Relaxed point defects in Mg4Te3S (P-43m)

Each is one defect in a periodic cell, named by the atoms that it adds and removes. Nearby atoms may have rearranged, and its site needn't be the most stable one. Unless it was free, the lattice is the bulk crystal's, which may come from another functional.

One S vacancy (Mg24S5Te18, charge +2), relaxed in r2SCAN+rVV10:
47
Lattice="-6.2355 -6.2355 6.2355 -6.2355 6.2355 6.2355 -6.2355 0 -12.471" pbc="T T T"
Mg -7.604 1.378 -7.644
Te -9.295 -3.032 -6.362
S -6.177 -0.025 -6.267
Te -9.239 3.049 -6.154
Mg -7.617 -1.415 -4.855
Mg -13.855 -1.337 -4.823
Mg -11.007 1.42 -4.795
Mg -4.803 1.407 -4.833
Mg -10.238 -3.952 -4.03
Te -9.376 -0.095 -3.156
Te -3.153 -0.054 -3.159
Te -6.294 -3.148 -3.142
Te -15.514 0.123 -3.146
Te -12.546 -3.01 -3.031
Te -12.397 3.039 -3.049
Mg -16.537 -2.152 -2.152
Mg -4.868 -1.446 -1.498
Mg -7.739 1.444 -1.537
Mg -10.994 4.769 -1.418
Mg -11.042 -1.39 -1.343
Mg -13.805 1.383 -1.329
S -6.283 0.01 -0.126
Te -9.352 -3.139 -0.005
Te -9.352 3.073 -0.002
S -12.417 0.01 0.12
Mg -7.66 -1.39 1.334
Mg -4.891 1.383 1.32
Mg -7.707 4.768 1.409
Mg -13.835 -1.444 1.489
Mg -10.96 1.442 1.532
Te -6.149 -3.01 3.018
Te -6.302 3.04 3.039
Te -12.408 -3.149 3.131
Te -15.549 -0.047 3.148
Te -3.185 0.119 3.134
Te -9.322 -0.095 3.15
Mg -8.462 -3.951 4.018
Mg -11.086 -1.416 4.844
Mg -4.843 -1.338 4.814
Mg -13.9 1.408 4.825
Mg -7.69 1.421 4.786
Te -9.464 3.046 6.14
S -6.231 0.065 6.231
S -12.524 -0.027 6.257
Te -9.405 -3.026 6.353
Mg -11.097 1.376 7.631
Mg -8.408 4.067 8.388

One S vacancy (Mg24S5Te18, charge -2), relaxed in r2SCAN+rVV10:
47
Lattice="-6.2355 -6.2355 6.2355 -6.2355 6.2355 6.2355 -6.2355 0 -12.471" pbc="T T T"
Mg -7.668 1.365 -7.831
S -6.203 -0.005 -6.316
Te -9.245 3.039 -6.316
Te -9.256 -3.075 -6.235
Mg -10.882 -5.172 -5.162
Mg -4.82 1.48 -4.873
Mg -7.649 -1.38 -4.812
Mg -11.018 1.511 -4.843
Te -12.349 -3.31 -3.325
Te -12.526 3.309 -3.337
Te -3.216 0.033 -3.192
Te -6.225 -3.092 -3.109
Te -15.462 -0.065 -3.116
Te -9.376 0.033 -3.125
Mg -11.089 -1.507 -1.557
Mg -13.868 1.557 -1.565
Mg -10.994 4.772 -1.531
Mg -4.738 -1.419 -1.401
Mg -7.654 1.423 -1.43
Mg -17.149 -1.07 -1.032
S -12.472 0.01 -0.081
Te -9.35 -3.034 -0.003
Te -9.352 3.092 -0.005
S -6.228 0.01 0.073
Mg -1.554 -1.076 1.024
Mg -13.966 -1.42 1.389
Mg -11.048 1.423 1.424
Mg -7.709 4.772 1.52
Mg -7.611 -1.506 1.552
Mg -4.831 1.561 1.553
Te -12.478 -3.09 3.102
Te -3.239 -0.062 3.104
Te -9.325 0.034 3.118
Te -15.485 0.034 3.182
Te -6.349 -3.311 3.317
Te -6.174 3.311 3.326
Mg -4.82 -1.513 4.821
Mg -11.051 -1.381 4.804
Mg -7.683 1.513 4.834
Mg -13.882 1.48 4.865
Mg -7.817 -5.176 5.153
Te -9.438 -3.073 6.224
S -6.231 0.004 6.229
S -12.499 -0.006 6.306
Te -9.462 3.041 6.303
Mg -7.642 -1.512 7.64
Mg -11.033 1.364 7.821

One S vacancy (Mg24S5Te18, charge +1, atomic moments summing to 0.2 μB), relaxed in r2SCAN+rVV10:
47
Lattice="-6.2355 -6.2355 6.2355 -6.2355 6.2355 6.2355 -6.2355 0 -12.471" pbc="T T T"
Mg -9.951 3.707 -8.747
Mg -7.619 1.39 -7.645
Te -9.294 -3.015 -6.37
S -6.169 -0.022 -6.273
Te -9.252 3.068 -6.168
Mg -7.613 -1.409 -4.867
Mg -13.882 -1.293 -4.793
Mg -4.815 1.41 -4.837
Mg -11.015 1.459 -4.811
Mg -10.154 -3.843 -3.958
Te -9.375 -0.081 -3.163
Te -3.159 -0.029 -3.158
Te -6.28 -3.132 -3.138
Te -15.564 0.114 -3.099
Te -12.409 3.061 -3.071
Te -12.537 -2.996 -3.033
Mg -4.834 -1.449 -1.473
Mg -7.739 1.446 -1.534
Mg -11.002 4.76 -1.451
Mg -11.051 -1.377 -1.35
Mg -13.802 1.388 -1.358
S -6.282 0.014 -0.129
Te -9.351 -3.126 -0.001
Te -9.351 3.084 -0.004
S -12.418 0.016 0.121
Mg -7.649 -1.378 1.342
Mg -4.899 1.391 1.348
Mg -7.699 4.76 1.44
Mg -13.868 -1.446 1.467
Mg -10.961 1.446 1.526
Te -6.159 -2.996 3.023
Te -12.42 -3.132 3.13
Te -15.544 -0.025 3.149
Te -3.14 0.123 3.092
Te -6.294 3.062 3.06
Te -9.324 -0.082 3.15
Mg -8.543 -3.847 3.946
Mg -4.82 -1.29 4.783
Mg -13.887 1.411 4.831
Mg -7.686 1.459 4.798
Mg -11.086 -1.408 4.855
S -6.234 0.07 6.23
Te -9.449 3.061 6.159
S -12.531 -0.023 6.265
Te -9.408 -3.015 6.355
Mg -11.08 1.384 7.639
Mg -8.75 3.717 8.736

One Te vacancy (Mg24S6Te17, charge +2), relaxed in r2SCAN+rVV10:
47
Lattice="-6.2355 -6.2355 6.2355 -6.2355 6.2355 6.2355 -6.2355 0 -12.471" pbc="T T T"
Te -9.273 0.052 -9.421
Mg -7.935 1.104 -7.323
Te -9.419 -3.047 -6.232
Te -9.283 3.185 -6.242
S -6.238 -0.093 -6.119
Mg -10.766 -5.129 -5.151
Mg -11.043 1.531 -4.82
Mg -7.678 -1.544 -4.666
Mg -4.822 1.431 -4.707
Te -9.436 -0.012 -3.16
Te -15.501 -0.014 -3.079
Te -3.116 -0.024 -3.117
Te -12.468 3.144 -3.118
Te -6.257 3.107 -3.062
Te -6.235 -3.121 -2.998
Mg -4.754 -1.437 -1.396
Mg -7.702 1.412 -1.445
Mg -13.897 1.532 -1.419
Mg -11.045 4.746 -1.399
Mg -10.804 -1.067 -1.075
Te -9.452 -3.154 -0.018
S -6.249 -0.019 -0.007
Te -9.373 3.075 0.003
S -12.53 0.112 0.125
Mg -7.693 -1.483 1.409
Mg -4.802 1.437 1.39
Mg -7.715 4.801 1.394
Mg -13.905 -1.408 1.566
Mg -11.012 1.513 1.576
Te -6.237 3.117 2.996
Te -6.215 -3.129 3.057
Te -9.351 -0.068 3.118
Te -15.667 0.048 3.182
Mg -7.647 -4.802 4.707
Mg -4.799 -1.408 4.663
Mg -7.693 1.514 4.657
Mg -4.79 4.691 4.664
Mg -11.012 -1.485 4.823
Mg -13.903 1.434 4.844
S -6.173 0.112 6.106
S -6.229 6.144 6.116
S -12.453 -0.019 6.241
Te -9.33 3.076 6.231
Te -9.252 -3.152 6.253
Mg -7.898 -1.066 7.306
Mg -7.657 4.748 7.632
Mg -11 1.412 7.679

One Te vacancy (Mg24S6Te17, charge -2), relaxed in r2SCAN+rVV10:
47
Lattice="-6.2355 -6.2355 6.2355 -6.2355 6.2355 6.2355 -6.2355 0 -12.471" pbc="T T T"
Mg -7.643 -1.381 -11.009
Te -9.123 0.242 -9.296
Mg -10.833 -1.349 -7.683
Mg -7.202 1.972 -7.682
Te -9.279 -3.154 -6.271
S -12.422 -0.025 -6.282
S -6.239 0.002 -6.198
Te -9.425 3.084 -6.2
Mg -4.818 1.526 -4.859
Mg -11.503 -4.265 -4.787
Mg -13.41 -1.976 -4.803
Mg -7.714 -1.432 -4.795
Mg -11.039 1.376 -4.763
Te -15.374 -0.249 -3.206
Te -6.385 3.111 -3.157
Te -3.115 0.077 -3.118
Te -12.471 3.11 -3.119
Te -9.573 -0.252 -3.033
Mg -4.756 -1.44 -1.452
Mg -7.796 1.319 -1.501
Mg -13.902 1.376 -1.476
Mg -11.061 4.855 -1.466
Mg -11.53 -1.977 -1.429
Mg -17.228 -1.432 -1.442
Te -9.275 -3.078 0.026
S -12.515 -0.022 0.039
S -6.223 -0.001 -0.002
Te -9.365 3.123 -0.048
Mg -14.101 -1.35 1.443
Mg -11.038 1.422 1.405
Mg -7.712 4.793 1.449
Mg -7.596 -1.485 1.488
Mg -4.747 1.446 1.451
Te -9.353 -0.024 3.118
Te -15.808 0.238 3.061
Te -12.446 3.116 3.121
Te -6.26 3.113 3.113
Te -6.078 -3.121 3.154
Mg -11.108 -1.487 4.747
Mg -13.954 1.445 4.782
Mg -7.668 1.42 4.829
Mg -7.647 -4.708 4.855
Te -9.425 -3.078 6.204
S -12.48 -0.002 6.236
Te -9.342 3.124 6.278
Mg -10.909 1.321 7.731
S -12.465 0.002 12.432

One Te vacancy (Mg24S6Te17, charge +1, atomic moments summing to 0.2 μB), relaxed in r2SCAN+rVV10:
47
Lattice="-6.2355 -6.2355 6.2355 -6.2355 6.2355 6.2355 -6.2355 0 -12.471" pbc="T T T"
Mg -8.199 0.835 -7.085
Te -9.288 3.221 -6.259
Te -9.419 -3.015 -6.213
S -6.2 -0.117 -6.092
Mg -10.982 1.503 -4.863
Mg -13.866 4.726 -4.832
Mg -7.696 -1.509 -4.668
Mg -4.84 1.445 -4.716
Te -15.495 -0.018 -3.134
Te -9.44 -0.013 -3.106
Te -3.118 0.004 -3.118
Te -12.469 3.075 -3.118
Te -6.301 3.135 -3.095
Te -6.251 -3.105 -2.983
Mg -4.748 -1.425 -1.399
Mg -7.706 1.424 -1.442
Mg -13.959 1.502 -1.374
Mg -11.072 4.727 -1.407
Mg -10.788 -1.048 -1.011
Te -9.426 -3.142 0.02
S -6.251 -0.012 -0.011
Te -9.373 3.083 0.013
S -12.515 0.137 0.16
Mg -16.741 0.835 0.848
Mg -7.668 -1.483 1.434
Mg -4.795 1.44 1.373
Mg -7.723 4.815 1.396
Mg -13.99 -1.331 1.559
Mg -11.016 1.538 1.594
Te -3.006 0.082 2.974
Te -6.223 3.135 2.979
Te -6.167 -3.101 3.092
Te -9.35 -0.054 3.119
Te -15.698 0.082 3.258
Mg -7.686 1.539 4.64
Mg -7.63 -4.79 4.713
Mg -4.713 -1.332 4.673
Mg -4.774 4.728 4.665
Mg -11.035 -1.484 4.8
Mg -13.909 1.436 4.863
S -6.186 0.137 6.072
S -6.27 6.12 6.089
Te -9.275 -3.142 6.214
S -12.45 -0.012 6.246
Te -9.332 3.081 6.219
Mg -7.913 -1.048 7.242
Mg -10.995 1.423 7.678

One Mg vacancy (Mg23S6Te18, charge -2), relaxed in r2SCAN+rVV10:
47
Lattice="-6.2355 -6.2355 6.2355 -6.2355 6.2355 6.2355 -6.2355 0 -12.471" pbc="T T T"
Te -9.334 -0.017 -9.342
Mg -7.599 1.538 -7.775
Mg -11.052 4.803 -7.652
Mg -10.918 -1.507 -7.591
S -6.223 0.023 -6.276
S -12.448 -0.01 -6.221
Te -9.335 3.105 -6.246
Te -9.422 -3.185 -6.082
Mg -7.709 -1.457 -4.895
Mg -11.005 1.448 -4.777
Mg -4.806 1.472 -4.844
Mg -13.87 4.808 -4.824
Mg -13.821 -1.508 -4.695
Te -12.309 -3.181 -3.193
Te -3.138 0.031 -3.152
Te -6.248 -3.091 -3.111
Te -15.569 -0.018 -3.109
Te -9.333 -0.009 -3.105
Te -12.474 3.104 -3.104
Mg -11.126 -1.451 -1.478
Mg -4.767 -1.456 -1.461
Mg -7.68 1.451 -1.457
Mg -10.966 4.868 -1.541
Mg -14.001 1.535 -1.368
Te -9.343 -3.076 -0.01
S -12.503 0.021 0.018
S -6.217 0.001 -0.009
Te -9.373 3.119 -0.016
Mg -4.746 1.424 1.444
Mg -11.066 1.461 1.443
Mg -14.017 -1.361 1.505
Mg -7.667 -1.444 1.451
Mg -7.694 4.77 1.451
Te -12.481 -3.097 3.102
Te -6.218 -3.097 3.134
Te -9.359 0.015 3.118
Te -15.655 0.137 3.059
Te -6.227 3.082 3.096
Mg -7.643 -4.831 4.812
Mg -11.024 -1.455 4.801
Mg -13.961 1.39 4.756
Mg -7.656 1.426 4.817
S -6.332 6.126 6.124
Te -9.331 -3.105 6.241
Te -9.364 3.089 6.247
S -12.474 -0.011 6.252
Mg -11.025 1.423 7.715

One Mg vacancy (Mg23S6Te18, charge -1, atomic moments summing to 0.6 μB), relaxed in r2SCAN+rVV10:
47
Lattice="-6.2355 -6.2355 6.2355 -6.2355 6.2355 6.2355 -6.2355 0 -12.471" pbc="T T T"
Te -9.365 -0.072 -9.284
Mg -7.679 1.509 -7.715
Mg -10.964 -1.583 -7.543
S -12.435 -0.051 -6.196
S -6.264 0.045 -6.236
Te -9.378 3.141 -6.238
Te -9.346 -3.299 -6.053
Mg -7.681 -1.481 -4.84
Mg -11.006 1.441 -4.768
Mg -4.841 1.516 -4.805
Mg -13.801 -1.576 -4.719
Te -3.174 0.039 -3.152
Te -12.304 -3.267 -3.128
Te -15.532 -0.068 -3.121
Te -9.325 -0.017 -3.107
Te -12.476 3.135 -3.129
Mg -11.082 4.948 -1.557
Mg -11.062 -1.485 -1.468
Mg -7.674 1.475 -1.456
Mg -4.763 -1.45 -1.439
Mg -13.928 1.474 -1.436
Te -9.386 3.221 -0.104
Te -9.322 -3.089 0.024
S -12.437 0.032 -0.021
S -6.221 0.015 -0.008
Mg -1.433 -1.419 1.391
Mg -14.002 -1.306 1.386
Mg -11 1.497 1.404
Mg -7.628 -1.447 1.472
Mg -4.751 1.409 1.477
Mg -7.708 4.797 1.451
Te -15.694 0.259 2.975
Te -6.207 -3.145 3.147
Te -12.544 -3.007 3.09
Te -9.339 0.022 3.099
Te -12.437 3.128 3.123
Te -6.252 3.087 3.089
Mg -7.67 -4.853 4.809
Mg -11.007 -1.437 4.798
Mg -7.644 1.41 4.822
Mg -13.921 1.453 4.776
Mg -4.86 4.817 4.798
S -6.331 6.151 6.147
Te -9.343 -3.13 6.244
S -12.481 -0.004 6.236
Te -9.363 3.073 6.245
Mg -11.003 1.396 7.713

One interstitial Te atom (Mg24S6Te19, charge -2), loosely relaxed in r2SCAN+rVV10:
49
Lattice="-6.2355 -6.2355 6.2355 -6.2355 6.2355 6.2355 -6.2355 0 -12.471" pbc="T T T"
Mg -7.66 1.406 -7.63
Te -9.786 -2.76 -6.551
Te -9.346 3.117 -6.212
S -6.378 -0.083 -6.086
Mg -10.715 -4.853 -4.825
Mg -7.764 -1.769 -4.762
Mg -13.87 -1.422 -4.786
Mg -11.051 1.449 -4.769
Mg -4.819 1.384 -4.793
Mg -13.786 4.835 -4.686
Te -12.479 -3.311 -3.275
Te -9.304 -0.045 -3.204
Te -3.003 0.123 -3.075
Te -6.269 3.112 -3.148
Te -12.585 2.966 -3.017
Te -5.926 -2.81 -2.769
Mg -10.793 -1.813 -1.738
Mg -7.766 1.474 -1.472
Mg -17.231 -1.462 -1.441
Mg -13.846 1.175 -1.306
Mg -4.637 -1.129 -1.205
Mg -11.287 4.534 -1.143
S -12.151 -0.496 -0.327
Te -9.256 -3.348 -0.081
S -18.608 -0.011 0.018
S -6.283 0.182 0.089
Te -9.413 2.981 0.165
Mg -7.79 -1.437 1.295
Mg -13.878 -1.325 1.394
Mg -11.243 1.253 1.382
Te -13.999 1.49 1.425
Mg -4.785 1.613 1.448
Mg -7.736 4.847 1.378
Te -6.294 -3.032 2.967
Te -3.12 0.123 3.033
Te -9.41 -0.021 3.08
Te -6.29 3.201 3.11
Te -15.913 -0.398 3.448
Mg -13.868 1.346 4.469
Mg -5.083 -1.107 4.576
Mg -7.856 1.584 4.729
Mg -7.497 -4.72 4.817
Mg -11.036 -1.482 4.751
Te -9.292 -3.075 6.182
S -12.46 -0.019 6.162
S -6.411 0.199 6.204
Te -9.305 3.244 6.351
Mg -11.047 1.475 7.611
Te -9.387 -0.003 9.327

One interstitial Te atom (Mg24S6Te19, charge -1, atomic moments summing to 0.6 μB), loosely relaxed in r2SCAN+rVV10:
49
Lattice="-6.2355 -6.2355 6.2355 -6.2355 6.2355 6.2355 -6.2355 0 -12.471" pbc="T T T"
Mg -7.742 1.323 -7.513
Te -9.34 3.127 -6.187
S -6.333 -0.127 -6.084
Te -10.349 -2.252 -5.839
Mg -13.629 -1.565 -4.94
Mg -11 1.37 -4.854
Mg -13.771 4.803 -4.818
Mg -10.876 -4.843 -4.742
Mg -7.778 -1.616 -4.67
Mg -4.889 1.399 -4.704
Te -12.433 3.055 -3.158
Te -3.119 0.019 -3.054
Te -6.308 3.155 -3.093
Te -12.554 -3.36 -3.015
Te -9.29 0.071 -2.996
Te -6.167 -3.064 -2.84
Mg -13.467 0.898 -1.79
Mg -10.761 -1.816 -1.621
Mg -17.145 -1.452 -1.493
Mg -4.787 -1.319 -1.29
Mg -7.716 1.554 -1.314
Mg -11.148 4.643 -1.27
S -12.134 -0.468 -0.141
S -18.563 -0.004 -0.038
Te -9.29 -3.32 0.099
S -6.259 0.103 0.105
Te -9.454 3.069 0.197
Te -14.345 1.863 0.508
Mg -7.759 -1.43 1.411
Mg -13.936 -1.287 1.404
Mg -11.35 1.387 1.39
Mg -4.711 1.538 1.434
Mg -7.722 4.821 1.463
Te -6.231 -3.147 2.987
Te -3.047 0.025 3.034
Te -9.461 0.031 3.05
Te -6.208 3.172 3.086
Te -15.684 -0.185 3.365
Mg -5.073 -1.135 4.44
Mg -7.874 1.621 4.651
Mg -7.56 -4.814 4.765
Mg -10.98 -1.494 4.773
Mg -13.873 1.324 4.832
S -6.417 0.251 6.073
Te -9.239 -3.135 6.158
S -12.407 -0.084 6.267
Te -9.34 3.227 6.296
Mg -10.939 1.407 7.626
Te -9.248 -0.161 9.162

S in place of one Mg atom (Mg23S7Te18, charge -2), loosely relaxed in r2SCAN+rVV10:
48
Lattice="-6.2355 -6.2355 6.2355 -6.2355 6.2355 6.2355 -6.2355 0 -12.471" pbc="T T T"
Mg -7.57 -1.273 -11.018
Te -9.362 0.008 -9.281
Mg -7.53 1.49 -7.767
Mg -10.904 -1.488 -7.548
S -12.414 0.036 -6.205
S -6.157 0.033 -6.245
Te -9.182 3.065 -6.178
Te -9.349 -3.133 -6.057
S -12.528 -5.478 -5.496
Mg -7.655 -1.412 -4.856
Mg -10.981 1.486 -4.757
Mg -4.8 1.514 -4.787
Mg -13.779 -1.477 -4.732
Te -12.301 -3.131 -3.161
Te -6.223 -3.071 -3.078
Te -9.312 0.029 -3.083
Te -15.433 0.082 -3.144
Te -3.145 0.116 -3.073
Te -12.417 3.191 -3.115
Mg -16.89 -1.731 -1.724
Mg -10.895 4.897 -1.514
Mg -11.073 -1.412 -1.445
Mg -4.742 -1.447 -1.43
Mg -7.667 1.477 -1.408
Mg -13.914 1.621 -1.346
Te -9.335 -3.039 0.045
S -6.228 -0.019 0.011
S -12.457 0.071 0.033
Te -9.34 3.163 0.034
Mg -4.726 1.383 1.411
Mg -7.659 -1.427 1.533
Mg -13.959 -1.293 1.54
Mg -11.026 1.497 1.482
Mg -7.706 4.848 1.534
Te -6.242 3.005 3.027
Te -15.601 0.187 3.095
Te -12.482 -3.056 3.151
Te -6.22 -3.095 3.224
Te -9.352 0.054 3.184
Mg -11.059 -1.389 4.848
Mg -13.943 1.448 4.808
Mg -7.666 1.491 4.891
Mg -7.605 -4.785 4.98
S -6.447 5.445 5.443
Te -9.382 -3.028 6.279
S -12.487 0.045 6.316
Te -9.365 3.148 6.347
Mg -11.033 1.467 7.767

S in place of one Mg atom (Mg23S7Te18, charge -1, atomic moments summing to 0.6 μB), loosely relaxed in r2SCAN+rVV10:
48
Lattice="-6.2355 -6.2355 6.2355 -6.2355 6.2355 6.2355 -6.2355 0 -12.471" pbc="T T T"
Mg -7.617 -1.289 -11.037
Te -9.372 -0.067 -9.201
Mg -7.586 1.491 -7.725
Mg -10.977 -1.553 -7.484
S -12.416 0.01 -6.17
S -6.19 0.054 -6.225
Te -9.224 3.096 -6.175
Te -9.29 -3.263 -6.006
S -12.545 -5.504 -5.496
Mg -7.624 -1.424 -4.798
Mg -4.829 1.548 -4.764
Mg -13.78 -1.525 -4.726
Mg -10.982 1.481 -4.747
Te -15.421 0.063 -3.154
Te -12.303 -3.17 -3.112
Te -6.174 -3.075 -3.087
Te -9.294 0.03 -3.086
Te -3.18 0.124 -3.076
Te -12.419 3.22 -3.128
Mg -16.918 -1.727 -1.751
Mg -10.986 4.986 -1.55
Mg -11.02 -1.436 -1.449
Mg -4.744 -1.431 -1.41
Mg -13.837 1.545 -1.402
Mg -7.651 1.503 -1.403
Te -9.346 3.265 -0.051
S -6.232 -0.009 0.022
S -12.382 0.082 0.002
Te -9.319 -3.055 0.06
Mg -13.912 -1.273 1.42
Mg -10.955 1.535 1.448
Mg -7.636 -1.431 1.547
Mg -4.723 1.349 1.462
Mg -7.713 4.87 1.538
Te -15.588 0.297 2.969
Te -6.264 3.001 3.018
Te -12.519 -2.979 3.143
Te -6.227 -3.132 3.248
Te -9.336 0.057 3.173
Mg -13.897 1.511 4.816
Mg -11.037 -1.378 4.858
Mg -7.661 1.482 4.898
Mg -7.65 -4.805 4.973
S -6.467 5.445 5.434
Te -9.396 -3.056 6.303
S -12.496 0.053 6.301
Te -9.376 3.139 6.346
Mg -11.036 1.456 7.766

Te in place of one Mg atom (Mg23S6Te19, charge +2), relaxed in r2SCAN+rVV10:
48
Lattice="-6.2355 -6.2355 6.2355 -6.2355 6.2355 6.2355 -6.2355 0 -12.471" pbc="T T T"
Te -9.363 -0.052 -9.336
Mg -7.769 1.37 -7.625
Te -9.232 -2.983 -6.287
Te -9.347 3.166 -6.256
S -6.24 0.06 -6.216
Mg -11.039 1.494 -4.808
Te -10.9 -4.662 -4.683
Mg -7.569 -1.328 -4.665
Mg -4.808 1.511 -4.747
Te -3.204 -0.046 -3.169
Te -15.533 -0.062 -3.077
Te -9.362 0.057 -3.143
Te -12.497 3.165 -3.123
Te -12.508 -2.994 -3.014
Mg -13.815 1.37 -1.501
Mg -4.817 -1.466 -1.449
Mg -10.875 -1.339 -1.352
Mg -7.664 1.45 -1.429
Mg -11.13 4.78 -1.375
Te -9.347 3.17 -0.059
Te -9.343 -3.137 0.007
S -12.41 0.039 0.01
S -6.247 -0.025 -0.016
Mg -13.824 -1.462 1.35
Mg -4.803 1.401 1.425
Mg -7.645 -1.469 1.451
Mg -10.939 1.481 1.459
Mg -7.688 4.792 1.452
Te -6.24 -3.183 3.128
Te -12.508 -3.055 3.149
Te -9.333 -0.039 3.1
Te -12.478 3.08 3.098
Te -6.258 3.066 3.054
Te -15.47 -0.021 3.228
Mg -7.775 -4.852 4.711
Mg -4.937 -1.393 4.728
Mg -7.714 1.464 4.747
Mg -4.854 4.719 4.707
Mg -10.99 -1.444 4.813
Mg -13.759 1.517 4.943
S -6.425 6.046 6.055
Te -9.347 -3.168 6.235
S -6.245 0.049 6.226
Te -9.425 3.055 6.205
S -12.424 -0.033 6.287
Mg -7.739 -1.387 7.543
Mg -7.782 4.718 7.615
Mg -10.987 1.397 7.729

Mg in place of one S atom (Mg25S5Te18, charge +2), relaxed in r2SCAN+rVV10:
48
Lattice="-6.2355 -6.2355 6.2355 -6.2355 6.2355 6.2355 -6.2355 0 -12.471" pbc="T T T"
Mg -7.699 1.403 -7.661
Mg -11.011 -1.474 -7.608
Mg -11.044 4.813 -7.532
Te -9.321 -3.21 -6.271
S -6.268 -0.126 -6.271
S -12.412 -0.04 -6.169
Te -9.295 3.109 -6.163
Mg -4.857 1.222 -4.862
Mg -7.666 -1.574 -4.772
Mg -10.868 -4.794 -4.663
Mg -13.836 -1.473 -4.734
Mg -10.927 1.38 -4.747
Mg -13.986 4.624 -4.663
Te -12.418 -3.184 -3.061
Te -15.573 -0.093 -3.074
Te -9.261 -0.078 -3.068
Te -12.401 3.041 -3.103
Te -3.017 0.068 -3.026
Mg -10.964 -1.49 -1.395
Mg -4.737 -1.462 -1.44
Mg -13.85 1.347 -1.444
Mg -7.637 1.437 -1.429
Mg -10.976 4.69 -1.42
S -12.392 -0.052 0.034
S -6.117 0.042 -0.021
Te -9.286 3.071 0.079
Te -9.289 -3.171 0.17
Mg -7.45 -1.386 1.389
Mg -13.815 -1.475 1.479
Mg -10.958 1.359 1.484
Mg -4.733 1.48 1.477
Mg -7.644 4.75 1.533
Te -3.136 -0.044 3.133
Te -12.278 -3.156 3.169
Te -6.27 -3.21 3.226
Te -9.27 -0.174 3.186
Te -15.492 -0.078 3.204
Te -12.39 3.054 3.154
Te -6.185 3.101 3.195
Mg -9.205 -3.251 3.251
Mg -13.85 1.423 4.85
Mg -7.591 1.381 4.849
Mg -11.043 -1.401 5.031
Mg -7.182 -5.26 5.213
Te -9.193 -3.214 6.188
Te -9.341 3.053 6.222
S -12.468 0.009 6.366
Mg -10.959 1.416 7.765

Mg in place of one S atom (Mg25S5Te18, charge +4), loosely relaxed in r2SCAN+rVV10:
48
Lattice="-6.2355 -6.2355 6.2355 -6.2355 6.2355 6.2355 -6.2355 0 -12.471" pbc="T T T"
Te -9.408 0.108 -9.291
Mg -10.971 -1.418 -7.58
Mg -7.615 1.424 -7.612
Te -9.232 -3.03 -6.2
S -6.118 0.075 -6.24
S -12.37 -0.033 -6.124
Te -9.289 3.031 -6.097
Mg -7.519 -1.332 -4.876
Mg -4.762 1.523 -4.831
Mg -13.836 -1.393 -4.731
Mg -10.941 1.353 -4.68
Mg -14.317 4.311 -4.186
Mg -9.944 -3.541 -3.627
Te -3.12 -0.09 -3.17
Te -15.515 0.163 -3.161
Te -12.529 -3.09 -3.044
Te -9.313 -0.189 -3.049
Te -12.294 3.051 -2.965
Mg -16.648 -1.92 -1.913
Mg -7.723 1.474 -1.483
Mg -10.942 4.912 -1.412
Mg -11.165 -1.431 -1.336
Mg -4.918 -1.248 -1.313
Mg -13.881 1.454 -1.338
Te -9.3 -3.08 -0.04
S -6.317 0.125 0.034
S -12.561 -0.044 0.069
Te -9.331 3.147 0.112
Mg -11.139 1.357 1.344
Mg -7.508 4.925 1.301
Mg -7.7 -1.354 1.412
Mg -4.84 1.452 1.435
Mg -13.93 -1.454 1.549
Te -6.171 -2.968 3.066
Te -9.321 0.147 3.147
Mg -9.348 3.124 3.106
Te -6.341 3.124 3.129
Te -12.339 3.173 3.135
Te -12.411 -3.115 3.163
Te -15.498 0.094 3.181
Mg -8.145 -4.248 4.349
Mg -10.996 -1.401 4.789
Mg -13.792 1.439 4.849
Mg -7.515 1.329 4.975
Te -9.342 3.168 6.127
S -12.331 0.08 6.222
Te -9.399 -3.008 6.363
Mg -11.021 1.516 7.678

Mg in place of one S atom (Mg25S5Te18, charge -2), loosely relaxed in r2SCAN+rVV10:
48
Lattice="-6.2355 -6.2355 6.2355 -6.2355 6.2355 6.2355 -6.2355 0 -12.471" pbc="T T T"
Mg -7.488 -1.202 -10.468
Mg -7.636 1.354 -7.865
Mg -11.065 -1.568 -7.564
S -6.311 -0.14 -6.382
S -12.447 -0.003 -6.223
Te -9.137 2.962 -6.218
Te -9.489 -3.322 -6.141
Mg -11.356 -5.644 -5.084
Mg -5.024 1.467 -5.022
Mg -7.753 -1.555 -4.886
Mg -13.801 -1.54 -4.824
Mg -10.978 1.433 -4.806
Te -3.384 0.034 -3.396
Te -12.36 -3.28 -3.272
Te -15.391 0.046 -3.304
Te -6.231 -3.114 -3.094
Te -9.32 -0.051 -3.138
Te -12.389 2.929 -2.948
Mg -11.135 -1.467 -1.555
Mg -7.658 1.451 -1.519
Mg -4.725 -1.409 -1.448
Mg -10.923 4.709 -1.443
Mg -13.964 1.374 -1.344
Mg -16.745 -1.185 -1.25
S -6.219 0.051 -0.056
Te -9.431 -3.029 -0.002
S -12.472 -0.057 0.053
Te -9.248 3.062 0.071
Mg -7.716 -1.315 1.383
Mg -13.949 -1.45 1.513
Mg -11.037 1.43 1.454
Mg -4.86 1.496 1.467
Mg -7.641 4.84 1.538
Te -6.272 -3.005 2.99
Te -12.413 -3.08 3.13
Te -15.565 0.005 3.176
Te -9.324 0.086 3.182
Te -3.383 0.021 3.258
Te -6.116 3.294 3.29
Mg -8.035 -4.562 4.449
Mg -11.087 -1.31 4.828
Mg -13.975 1.497 4.834
Mg -7.616 1.525 4.857
Mg -7.042 5.543 5.462
Te -9.475 -3.014 6.241
S -12.506 0.1 6.296
Te -9.199 3.304 6.339
Mg -10.969 1.506 7.677
